Relaxed structures from a DFT study of an O vacancy holding one H in amorphous In-Ga-Zn oxide (In:Ga:Zn = 4:2:3)

They can include metastable forms and reference structures, such as a clean host or a free molecule. Learned potentials proposed many of the starting structures, and made any amorphous part.

A periodic cell (Ga16HIn32O95Zn24, charge +1), relaxed in r2SCAN:
168
Lattice="12.9054 0 0 0 12.9054 0 0 0 12.9054" pbc="T T T"
O 11.712 11.994 0.035
O 9.466 1.658 0.133
Zn 9.088 3.655 0.083
O 11.064 4.084 0.141
O 11.182 8.918 0.136
Ga 11.375 5.933 0.211
O 8.62 10.459 0.363
O 0.268 6.562 0.456
O 2.55 4.268 0.561
In 9.007 8.329 0.743
In 11.305 0.968 0.842
In 0.293 8.747 0.833
In 6.395 10.426 0.78
O 6.636 1.025 0.884
O 0.488 1.344 0.872
O 5.176 6.195 0.931
O 6.945 8.37 1.134
Zn 6.164 2.908 1.164
O 9.895 6.493 1.151
O 3.445 1.808 1.297
In 10.656 10.684 1.335
Zn 1.623 2.845 1.442
O 2.326 8.986 1.37
Ga 3.208 12.891 1.412
O 7.85 3.889 1.519
O 4.66 11.786 1.453
Zn 8.334 0.538 1.557
Zn 3.869 5.005 1.875
O 9.956 12.509 2.062
O 12.603 10.271 2.191
In 6.309 6.95 2.501
O 5.175 3.75 2.64
O 11.978 5.432 2.615
Zn 0.83 6.117 2.57
O 9.673 9.113 2.663
O 7.042 11.231 2.664
O 2.708 6.165 2.911
O 11.544 1.704 2.965
Ga 8.422 3.333 3.111
Zn 2.479 8.318 3.11
Ga 5.463 12.018 3.126
Zn 4.178 2.098 3.185
O 2.435 12.895 3.157
O 1.139 3.051 3.293
In 10.129 6.341 3.257
O 8.565 1.474 3.381
In 0.601 0.963 3.479
O 8.073 6.449 3.499
O 0.536 7.855 3.548
In 11.94 3.656 3.642
O 5.51 0.778 3.848
In 8.149 9.866 3.828
O 9.854 4.186 3.919
In 10.233 0.22 4.024
O 6.351 8.628 3.994
Ga 12.871 10.457 3.954
O 4.307 10.97 4.107
O 12.28 12.226 4.244
O 5.418 5.991 4.385
O 7.249 3.423 4.602
Zn 7.082 1.399 4.686
Ga 5.454 4.121 4.698
Ga 2.907 11.987 4.745
O 3.867 3.099 4.826
Zn 3.467 6.319 4.757
O 3.244 8.277 4.879
O 9.093 11.48 4.935
Ga 12.477 7.728 5.103
O 11.844 9.481 5.134
O 1.485 10.767 5.088
O 10.976 6.66 5.24
In 7.176 7.095 5.285
In 4.981 9.427 5.342
O 1.129 1.261 5.535
In 1.918 3.394 5.491
O 12.819 4.078 5.486
Zn 8.852 4.091 5.663
O 8.54 8.735 5.818
O 10.804 0.782 5.944
O 2.567 5.379 6.135
In 10.164 10.121 6.263
O 6.364 10.842 6.327
O 3.506 12.702 6.294
In 12.606 12.674 6.349
O 8.282 5.727 6.46
In 2.123 9.282 6.518
Zn 7.853 12.095 6.472
O 7.931 1.17 6.584
O 5.772 4.089 6.645
O 0.691 7.71 6.646
O 10.013 3.317 6.954
In 9.842 6.892 7.096
O 6.252 7.628 7.118
O 3.974 9.843 7.114
Ga 9.76 1.527 7.219
Zn 2.364 1.014 7.288
In 11.9 4.189 7.256
Zn 4.727 11.635 7.341
Zn 6.887 2.584 7.488
Ga 1.747 6.314 7.476
O 11.571 11.166 7.491
O 2.483 2.977 7.691
O 10.556 8.612 7.727
In 7.245 9.434 7.678
O 8.748 10.933 7.782
Zn 4.29 3.622 7.886
In 6.697 5.634 7.981
O 0.704 0.077 8.093
O 0.601 5.174 8.382
O 10.902 5.633 8.479
In 12.287 9.301 8.511
O 1.361 9.912 8.459
O 12.491 2.646 8.673
O 2.859 7.142 8.682
O 10.3 0.848 8.837
O 5.47 2.158 8.779
O 7.81 3.819 8.771
Zn 10.231 11.569 8.942
O 3.085 0.479 9.068
O 5.536 11.92 9.067
H 11.722 2.811 9.249
O 5.212 4.86 9.227
O 8.239 6.614 9.167
In 1.963 11.727 9.389
Zn 12.306 0.688 9.463
Ga 4.808 0.62 9.56
In 1.487 3.375 9.559
O 0.113 7.691 9.745
Ga 12.296 6.024 9.779
O 6.902 9.392 9.799
In 9.354 4.838 9.936
Zn 3.953 6.072 9.998
In 2.051 8.53 10.122
O 11.242 9.992 10.185
In 6.492 3.32 10.388
Ga 7.409 7.665 10.451
O 3.24 10.35 10.462
Zn 5.236 10.543 10.486
O 2.908 4.437 10.683
O 9.5 11.999 10.656
O 0.45 12.406 10.714
In 9.522 1.104 10.923
O 7.479 1.491 10.88
O 0.093 4.588 10.905
Zn 10.839 8.352 11.148
O 11.626 1.69 11.226
O 11.03 6.41 11.246
O 5.948 6.852 11.172
In 8.311 10.507 11.192
O 1.773 2.033 11.284
Ga 11.406 3.55 11.311
O 4.75 1.053 11.375
O 3.013 7.155 11.513
O 8.789 8.386 11.457
Zn 12.331 10.876 11.53
O 7.977 4.569 11.603
O 6.52 11.58 11.818
O 0.987 9.574 11.862
Ga 6.391 0.521 12.054
Ga 1.025 0.559 12.138
In 3.568 2.779 12.089
In 1.71 5.587 12.096
O 5.486 3.608 12.286
Zn 6.387 5.396 12.451
Zn 4.717 7.652 12.536
O 4.849 9.555 12.481
In 2.878 10.259 12.665
O 2.265 12.254 12.902

A periodic cell (Ga16HIn32O95Zn24, charge +1), relaxed in HSE06:
168
Lattice="12.9054 0 0 0 12.9054 0 0 0 12.9054" pbc="T T T"
O 11.653 11.992 0.017
O 2.273 12.252 0.001
O 9.511 1.657 0.13
Zn 9.092 3.653 0.076
O 11.051 4.13 0.109
O 11.175 8.943 0.134
Ga 11.367 5.972 0.168
O 8.59 10.471 0.359
O 0.259 6.574 0.459
O 2.538 4.267 0.558
O 0.476 1.368 0.802
In 9 8.353 0.758
In 0.273 8.767 0.837
In 6.379 10.425 0.793
In 11.326 0.949 0.86
O 6.657 1.035 0.875
O 5.194 6.206 0.952
Zn 6.174 2.918 1.16
O 9.931 6.541 1.165
O 6.949 8.379 1.155
O 3.431 1.805 1.303
In 10.635 10.696 1.335
O 2.294 9.009 1.367
Ga 3.201 12.891 1.424
Zn 8.364 0.576 1.546
Zn 1.62 2.831 1.453
O 7.875 3.866 1.533
O 4.667 11.816 1.466
Zn 3.873 5.012 1.871
O 9.972 12.522 2.075
O 12.58 10.288 2.191
In 6.329 6.955 2.513
O 5.177 3.747 2.641
O 11.987 5.388 2.647
Zn 0.819 6.121 2.551
O 9.655 9.18 2.642
O 7.022 11.205 2.677
O 2.704 6.166 2.907
O 11.581 1.686 2.979
Ga 8.43 3.318 3.127
Zn 2.465 8.305 3.098
Ga 5.469 12.033 3.128
Zn 4.188 2.106 3.195
In 10.14 6.277 3.249
O 2.417 12.887 3.166
O 1.149 3.027 3.309
O 8.58 1.468 3.395
O 8.094 6.463 3.503
O 0.522 7.855 3.519
In 0.616 0.965 3.55
In 11.959 3.632 3.67
In 8.146 9.868 3.834
O 5.517 0.783 3.86
O 9.865 4.16 3.93
In 10.241 0.21 4.03
O 6.362 8.616 4.011
Ga 12.863 10.466 3.95
O 4.321 10.977 4.103
O 12.293 12.231 4.285
O 5.439 5.986 4.388
O 7.256 3.421 4.608
Zn 7.093 1.401 4.694
Ga 5.462 4.123 4.707
Zn 3.473 6.321 4.748
Ga 2.905 11.959 4.738
O 3.866 3.12 4.83
O 3.259 8.277 4.859
O 9.098 11.475 4.939
O 1.504 10.722 5.045
Ga 12.481 7.735 5.079
O 11.84 9.479 5.119
O 10.986 6.665 5.209
In 7.194 7.094 5.291
In 4.98 9.432 5.319
In 1.93 3.403 5.521
O 12.822 4.048 5.511
O 1.112 1.28 5.582
Zn 8.86 4.094 5.674
O 8.546 8.738 5.799
O 10.79 0.791 5.94
O 2.566 5.383 6.133
In 10.165 10.106 6.252
O 6.359 10.822 6.34
O 3.481 12.674 6.289
In 12.57 12.694 6.378
O 8.305 5.738 6.467
In 2.126 9.275 6.495
Zn 7.858 12.068 6.479
O 7.925 1.153 6.596
O 0.715 7.704 6.604
O 5.79 4.082 6.652
O 10.017 3.305 6.963
In 9.883 6.885 7.058
O 6.293 7.604 7.133
O 3.973 9.816 7.087
Ga 9.75 1.521 7.225
Zn 2.352 0.999 7.297
In 11.901 4.173 7.272
Zn 4.71 11.612 7.343
Zn 6.879 2.566 7.507
Ga 1.743 6.318 7.468
O 11.556 11.159 7.472
O 2.498 2.975 7.708
O 10.585 8.597 7.696
In 7.239 9.418 7.677
O 8.746 10.891 7.772
Zn 4.31 3.623 7.904
In 6.717 5.622 7.99
O 0.686 0.058 8.104
O 0.602 5.176 8.373
O 1.358 9.911 8.436
O 10.91 5.639 8.453
In 12.285 9.319 8.504
O 12.507 2.659 8.678
O 2.852 7.138 8.681
O 10.297 0.827 8.829
O 5.469 2.151 8.804
O 7.808 3.806 8.775
Zn 10.207 11.55 8.937
O 3.084 0.429 9.055
O 5.516 11.919 9.072
O 5.23 4.865 9.235
O 8.231 6.587 9.202
H 11.74 2.783 9.258
In 1.944 11.708 9.387
Zn 12.309 0.697 9.474
Ga 4.791 0.614 9.57
In 1.492 3.407 9.556
O 0.124 7.698 9.693
Ga 12.288 6.043 9.761
O 6.9 9.386 9.795
In 9.346 4.819 9.924
Zn 3.948 6.072 9.993
In 2.041 8.521 10.111
O 11.252 10.013 10.167
In 6.504 3.308 10.397
Ga 7.408 7.665 10.458
O 3.216 10.331 10.462
Zn 5.219 10.543 10.487
O 9.442 11.993 10.633
O 2.9 4.451 10.691
O 0.463 12.414 10.725
In 9.529 1.083 10.928
O 7.494 1.492 10.902
O 0.095 4.617 10.898
Zn 10.811 8.393 11.149
O 11.595 1.731 11.165
O 1.811 2.039 11.247
O 11.05 6.458 11.229
O 5.944 6.871 11.186
In 8.27 10.513 11.206
Ga 11.402 3.584 11.292
O 4.752 1.067 11.376
O 2.992 7.158 11.516
O 8.771 8.404 11.471
Zn 12.335 10.885 11.537
O 7.967 4.556 11.598
O 6.491 11.578 11.829
O 0.973 9.569 11.86
Ga 6.385 0.522 12.056
Ga 1.074 0.578 12.116
In 3.568 2.798 12.091
In 1.705 5.592 12.104
O 5.48 3.61 12.28
Zn 6.375 5.402 12.435
Zn 4.706 7.656 12.543
O 4.822 9.563 12.514
In 2.852 10.251 12.657

A periodic cell (Ga16HIn32O95Zn24, charge +1), relaxed in r2SCAN:
168
Lattice="12.9054 0 0 0 12.9054 0 0 0 12.9054" pbc="T T T"
O 11.062 4.053 0.025
O 11.692 12.011 0.001
Zn 9.107 3.668 0.068
Ga 11.379 5.889 0.125
O 11.206 8.952 0.108
O 2.282 12.203 0.084
O 9.422 1.647 0.196
O 8.641 10.499 0.33
O 0.254 6.547 0.448
O 2.543 4.256 0.571
In 9.045 8.347 0.709
In 11.302 0.993 0.841
In 6.412 10.427 0.773
O 6.608 1.013 0.913
O 5.184 6.2 0.927
In 0.294 8.723 0.86
O 0.497 1.303 0.966
O 9.932 6.496 1.1
O 6.989 8.386 1.128
Zn 6.157 2.908 1.151
O 3.433 1.792 1.31
In 10.68 10.702 1.328
O 2.337 8.949 1.369
Zn 1.624 2.848 1.483
O 7.844 3.893 1.493
O 4.676 11.754 1.474
Ga 3.237 12.873 1.468
Zn 8.307 0.491 1.585
Zn 3.877 5.008 1.865
O 9.974 12.515 2.064
O 12.63 10.297 2.189
In 6.324 6.963 2.482
O 5.169 3.744 2.633
O 11.998 5.377 2.628
Zn 0.836 6.078 2.55
O 9.698 9.137 2.623
O 7.076 11.258 2.649
O 2.712 6.152 2.908
O 11.535 1.71 3.011
Ga 8.413 3.308 3.075
Zn 2.489 8.293 3.112
Ga 5.48 11.997 3.142
Zn 4.158 2.104 3.191
In 10.148 6.315 3.197
O 2.449 12.899 3.199
O 1.139 3.05 3.338
O 8.55 1.459 3.393
In 0.6 0.958 3.497
O 8.095 6.471 3.474
O 0.537 7.837 3.501
In 11.935 3.651 3.732
O 5.472 0.765 3.848
In 8.163 9.857 3.794
O 9.837 4.189 3.861
In 10.237 0.215 4.026
O 6.349 8.64 3.966
Ga 12.885 10.484 3.957
O 4.331 10.96 4.137
O 12.275 12.236 4.29
O 5.431 6.003 4.366
O 7.235 3.433 4.571
Zn 7.034 1.414 4.658
Ga 5.445 4.133 4.677
Zn 3.48 6.309 4.75
O 3.86 3.112 4.826
Ga 2.925 11.974 4.769
O 3.25 8.265 4.883
O 9.089 11.476 4.911
Ga 12.484 7.726 5.056
O 11.856 9.479 5.11
O 1.507 10.746 5.075
O 10.975 6.677 5.174
In 7.198 7.115 5.26
In 4.997 9.399 5.363
In 1.908 3.401 5.511
O 1.095 1.256 5.573
O 12.795 4.046 5.583
Zn 8.827 4.174 5.582
O 8.54 8.763 5.768
O 10.712 0.705 6.01
O 2.554 5.392 6.124
In 10.172 10.112 6.223
O 6.362 10.837 6.343
O 3.494 12.693 6.325
Zn 7.859 12.069 6.44
In 12.578 12.71 6.404
O 8.284 5.766 6.455
In 2.135 9.271 6.511
O 7.818 1.162 6.554
O 5.757 4.119 6.63
O 0.664 7.721 6.636
O 10.004 3.349 6.817
Ga 9.586 1.609 7.078
In 9.922 6.843 7.054
O 6.249 7.652 7.083
O 3.978 9.836 7.122
Zn 2.351 1.018 7.305
Zn 4.736 11.627 7.348
In 11.92 4.01 7.405
Zn 6.823 2.616 7.478
Ga 1.724 6.313 7.463
O 11.584 11.139 7.475
O 2.489 2.983 7.678
O 10.543 8.601 7.709
In 7.274 9.425 7.67
O 8.776 10.923 7.758
Zn 4.276 3.656 7.887
In 6.699 5.66 7.973
O 0.692 0.069 8.148
O 0.611 5.175 8.394
In 12.32 9.239 8.449
O 10.912 5.601 8.461
O 1.376 9.899 8.453
O 7.792 3.828 8.743
O 2.843 7.142 8.667
O 5.444 2.176 8.801
O 10.081 1.297 8.854
H 10.8 1.966 8.94
O 12.446 2.665 8.921
Zn 10.307 11.369 8.954
O 3.061 0.5 9.094
O 5.514 11.932 9.082
O 5.21 4.885 9.216
O 8.233 6.62 9.168
In 1.998 11.701 9.385
In 1.46 3.386 9.549
Ga 4.788 0.631 9.574
Zn 12.627 0.862 9.681
O 0.111 7.685 9.738
Ga 12.295 6.014 9.765
O 6.91 9.406 9.79
In 9.349 4.839 9.927
Zn 3.92 6.054 9.981
In 2.05 8.517 10.126
O 11.294 9.992 10.15
In 6.49 3.334 10.384
Ga 7.425 7.679 10.453
O 3.249 10.326 10.471
Zn 5.241 10.536 10.486
O 9.446 12.045 10.481
O 2.903 4.401 10.68
O 0.55 12.368 10.792
O 7.433 1.49 10.916
O 0.097 4.626 10.928
In 9.464 1.09 11.023
Zn 10.86 8.363 11.125
Ga 11.429 3.493 11.15
O 11.01 6.427 11.203
O 5.977 6.861 11.184
In 8.309 10.546 11.17
O 11.562 1.619 11.306
O 1.716 2.013 11.348
O 4.7 1.026 11.399
O 8.813 8.428 11.43
O 3.018 7.129 11.501
Zn 12.372 10.854 11.544
O 7.966 4.559 11.591
O 6.516 11.588 11.819
O 1 9.542 11.876
Ga 6.342 0.524 12.083
In 3.543 2.766 12.092
In 1.705 5.57 12.099
Ga 1.074 0.511 12.247
O 5.465 3.604 12.28
Zn 6.39 5.389 12.45
Zn 4.721 7.643 12.517
O 4.864 9.545 12.482
In 2.89 10.227 12.68

A periodic cell (Ga16HIn32O95Zn24, charge +1), relaxed in HSE06:
168
Lattice="12.9054 0 0 0 12.9054 0 0 0 12.9054" pbc="T T T"
O 11.056 4.09 -0.001
Zn 9.114 3.664 0.062
Ga 11.373 5.92 0.095
O 11.194 8.966 0.114
O 2.294 12.202 0.08
O 9.465 1.643 0.193
O 8.608 10.505 0.329
O 0.248 6.558 0.448
O 2.532 4.255 0.565
In 9.033 8.362 0.724
In 11.324 0.966 0.849
In 6.395 10.422 0.787
O 6.629 1.022 0.907
O 0.49 1.313 0.904
O 5.201 6.209 0.947
In 0.273 8.743 0.858
Zn 6.169 2.919 1.149
O 9.958 6.532 1.113
O 6.987 8.39 1.147
O 3.421 1.789 1.317
In 10.653 10.708 1.328
O 2.302 8.974 1.364
Zn 1.622 2.832 1.489
O 7.87 3.869 1.506
O 4.683 11.787 1.485
Ga 3.227 12.873 1.478
Zn 8.339 0.533 1.577
Zn 3.88 5.014 1.86
O 9.989 12.524 2.08
O 12.602 10.311 2.188
Zn 0.824 6.088 2.53
In 6.343 6.963 2.495
O 5.172 3.745 2.633
O 9.675 9.186 2.608
O 12.004 5.344 2.652
O 7.052 11.227 2.664
O 2.706 6.155 2.902
O 11.568 1.695 3.023
Ga 8.424 3.3 3.092
Zn 2.472 8.284 3.098
Ga 5.484 12.016 3.142
Zn 4.171 2.114 3.199
In 10.155 6.265 3.19
O 2.426 12.89 3.204
O 8.567 1.457 3.408
O 1.149 3.028 3.35
O 8.111 6.479 3.482
O 0.521 7.839 3.477
In 0.611 0.962 3.561
In 11.953 3.632 3.748
In 8.159 9.859 3.802
O 5.483 0.773 3.859
O 9.85 4.17 3.873
In 10.248 0.208 4.033
O 6.357 8.625 3.983
Ga 12.875 10.493 3.951
O 4.338 10.974 4.129
O 12.287 12.241 4.325
O 5.448 5.999 4.373
O 7.244 3.433 4.576
Zn 7.049 1.419 4.665
Ga 5.455 4.137 4.687
Zn 3.484 6.314 4.74
O 3.86 3.134 4.828
Ga 2.918 11.954 4.761
O 3.262 8.269 4.861
O 9.097 11.474 4.916
Ga 12.487 7.737 5.037
O 1.519 10.709 5.038
O 11.851 9.481 5.097
O 10.985 6.682 5.15
In 7.214 7.117 5.269
In 4.993 9.412 5.331
In 1.92 3.41 5.535
O 1.082 1.265 5.612
O 12.8 4.012 5.598
Zn 8.835 4.18 5.592
O 8.542 8.771 5.746
O 10.704 0.712 6.009
O 2.551 5.398 6.118
In 10.172 10.098 6.213
O 3.471 12.668 6.32
O 6.356 10.822 6.35
Zn 7.865 12.045 6.445
In 12.55 12.724 6.431
O 8.308 5.778 6.463
In 2.139 9.267 6.488
O 7.822 1.15 6.564
O 5.777 4.109 6.638
O 0.689 7.721 6.598
O 10.012 3.344 6.822
In 9.962 6.833 7.026
Ga 9.584 1.612 7.083
O 6.292 7.626 7.104
O 3.981 9.809 7.091
Zn 2.342 1.004 7.313
Zn 4.72 11.605 7.348
In 11.924 4.007 7.412
Zn 6.819 2.597 7.498
Ga 1.724 6.321 7.455
O 11.566 11.134 7.464
O 2.509 2.981 7.69
O 10.573 8.586 7.677
In 7.256 9.414 7.669
O 8.767 10.879 7.749
Zn 4.298 3.654 7.903
In 6.722 5.645 7.984
O 0.673 0.054 8.16
O 0.613 5.183 8.382
O 10.922 5.607 8.441
In 12.32 9.255 8.444
O 1.375 9.901 8.43
O 7.794 3.813 8.75
O 2.842 7.14 8.665
O 5.448 2.166 8.825
O 10.074 1.299 8.855
O 12.474 2.682 8.914
H 10.774 1.976 8.956
Zn 10.276 11.328 8.954
O 3.062 0.45 9.082
O 5.495 11.927 9.086
O 5.229 4.887 9.223
O 8.227 6.59 9.206
In 1.973 11.685 9.388
In 1.466 3.42 9.537
Ga 4.775 0.623 9.583
Zn 12.633 0.883 9.687
O 0.127 7.69 9.689
Ga 12.29 6.031 9.751
O 6.907 9.399 9.788
In 9.346 4.819 9.919
Zn 3.918 6.054 9.974
In 2.044 8.508 10.115
O 11.303 9.997 10.137
In 6.508 3.316 10.394
Ga 7.423 7.679 10.458
O 3.226 10.309 10.469
Zn 5.223 10.536 10.488
O 9.398 12.032 10.464
O 2.895 4.416 10.683
O 0.558 12.381 10.803
O 7.452 1.485 10.941
O 0.099 4.651 10.919
In 9.475 1.06 11.034
Ga 11.43 3.515 11.137
Zn 10.831 8.392 11.134
O 11.03 6.465 11.189
O 5.973 6.88 11.198
In 8.27 10.551 11.186
O 11.541 1.643 11.27
O 1.756 2.022 11.311
O 4.706 1.044 11.398
O 8.793 8.443 11.446
O 2.998 7.131 11.503
Zn 12.37 10.866 11.547
O 7.958 4.544 11.587
O 6.489 11.584 11.831
O 0.984 9.541 11.87
Ga 6.337 0.523 12.089
In 3.547 2.788 12.09
In 1.699 5.574 12.103
Ga 1.127 0.534 12.222
O 5.464 3.604 12.274
Zn 6.379 5.395 12.432
Zn 4.711 7.645 12.526
O 4.836 9.552 12.515
In 2.863 10.22 12.67
O 11.613 12.001 12.881
